Relaxed structures from a DFT study of the aqueous cleavage of the Si-N bond of SiF3-N(SiH3)2 (a cluster model of silicon nitride) by water; 3 further explicit waters

They can include metastable forms and fragments. Learned potentials proposed many of the starting structures.

The reactants' complex (3 F, 14 H, 1 N, 4 O and 3 Si atoms, singlet), relaxed in B3LYP-D4 in a continuum of water:
25
pbc="F F F"
F -0.203 -2.612 -1.163
Si 0.924 -1.53 -0.882
F 2.306 -2.259 -1.227
F 1.014 -1.335 0.695
N 0.772 -0.131 -1.794
Si -0.708 0.396 -2.608
Si 2.162 0.95 -1.996
O -0.068 1.694 1.154
O 0.258 0.327 3.517
O -1.61 -1.534 2.75
O -1.665 -0.367 0.27
H -0.285 0.916 -3.932
H -1.368 1.493 -1.87
H -1.62 -0.752 -2.782
H 2.851 0.683 -3.279
H 1.652 2.34 -1.989
H 3.089 0.72 -0.865
H -0.691 1.037 0.757
H -0.568 2.522 1.199
H 0.17 0.917 2.727
H -0.001 0.873 4.274
H -0.924 -0.92 3.116
H -1.193 -2.409 2.752
H -2.584 -0.163 0.044
H -1.711 -0.856 1.13

The products' complex (3 F, 14 H, 1 N, 4 O and 3 Si atoms, singlet), relaxed in B3LYP-D4 in a continuum of water:
25
pbc="F F F"
F -0.454 -0.717 -1.645
Si 0.357 -2.167 -1.309
F 1.193 -3.621 -0.975
F 0.649 -2.375 -2.909
N 0.704 1.268 0.293
Si 0.297 2.141 -1.256
Si 1.938 2.012 1.4
O -1.063 -2.786 -0.676
O 1.459 -1.284 -0.406
O -2.898 -1.19 0.58
O -1.587 0.877 1.755
H 0.618 3.56 -0.984
H -1.141 1.97 -1.516
H 1.174 1.601 -2.308
H 2.234 1.004 2.435
H 1.32 3.229 1.958
H 3.116 2.322 0.566
H -0.99 -3.687 -0.327
H -2.092 0.127 1.342
H 2.153 -1.795 0.036
H 1.016 0.287 0.049
H -3.371 -1.752 1.211
H -0.196 1.123 0.848
H -2.18 1.643 1.704
H -2.252 -1.79 0.132

An intermediate (3 F, 14 H, 1 N, 4 O and 3 Si atoms, singlet), relaxed in B3LYP-D4 in a continuum of water:
25
pbc="F F F"
F -2.226 1.144 1.666
Si -0.604 1.32 1.149
F 1.063 1.53 0.743
F -0.609 2.859 1.716
N -1.02 0.994 -0.509
Si -2.587 0.312 -0.87
Si 0.138 1.298 -1.781
O 0.216 -2.759 -0.712
O 3.238 -0.118 0.587
O 1.426 -1.765 1.339
O -0.126 0.092 2.211
H -2.57 -0.12 -2.291
H -3.706 1.275 -0.716
H -2.871 -0.893 -0.053
H 0.705 2.666 -1.712
H 1.253 0.317 -1.803
H -0.575 1.181 -3.078
H 0.353 -2.22 -1.508
H -0.747 -2.776 -0.585
H 2.227 -1.22 1
H 2.59 0.617 0.557
H 0.952 -2.159 0.522
H 0.794 -1.062 1.731
H -0.857 -0.285 2.725
H 3.542 -0.229 -0.328

An intermediate (3 F, 14 H, 1 N, 4 O and 3 Si atoms, singlet), relaxed in B3LYP-D4 in a continuum of water:
25
pbc="F F F"
F 0.834 -1.54 2.475
Si 0.699 -0.95 0.954
F 1.755 0.315 1.353
F -0.513 -2.087 0.62
N 1.729 -1.538 -0.311
Si 1.163 -2.834 -1.342
Si 3.308 -0.817 -0.534
O -0.502 0.261 0.699
O -2.876 0.119 -0.142
O -2.986 2.883 -0.202
O -0.364 2.778 0.671
H 0.948 -4.105 -0.607
H -0.083 -2.479 -2.065
H 2.21 -3.084 -2.363
H 4.009 -1.588 -1.591
H 4.14 -0.89 0.692
H 3.238 0.594 -0.986
H -0.269 3.19 1.544
H -1.472 0.085 0.379
H -3.514 -0.245 0.491
H -3.06 1.089 -0.181
H -3.131 3.287 -1.072
H -3.628 3.314 0.385
H -0.342 1.285 0.744
H -1.293 2.959 0.389

An intermediate (3 F, 14 H, 1 N, 4 O and 3 Si atoms, singlet), relaxed in B3LYP-D4 in a continuum of water:
25
pbc="F F F"
F -2.38 -1.324 -1.271
Si -1.358 -0.599 -0.167
F -0.994 -2.029 0.521
F -2.605 0.225 0.493
N -0.222 0.253 1.222
Si 0.343 1.908 0.748
Si -0.922 0.203 2.888
O -0.872 -0.192 -3.899
O -0.358 0.059 -1.29
O 2.224 -1.227 1.254
O 2.314 -0.822 -1.46
H 0.683 2.601 2.015
H 1.546 1.794 -0.092
H -0.768 2.616 0.086
H -1.752 1.412 3.058
H -1.719 -1.028 3.043
H 0.214 0.217 3.834
H -0.606 0.599 -4.394
H -1.812 -0.309 -4.109
H 1.386 -0.502 -1.47
H -0.608 -0.036 -2.251
H 0.65 -0.332 1.256
H 2.926 -0.714 1.681
H 2.303 -1.639 -1.981
H 2.388 -1.133 0.284
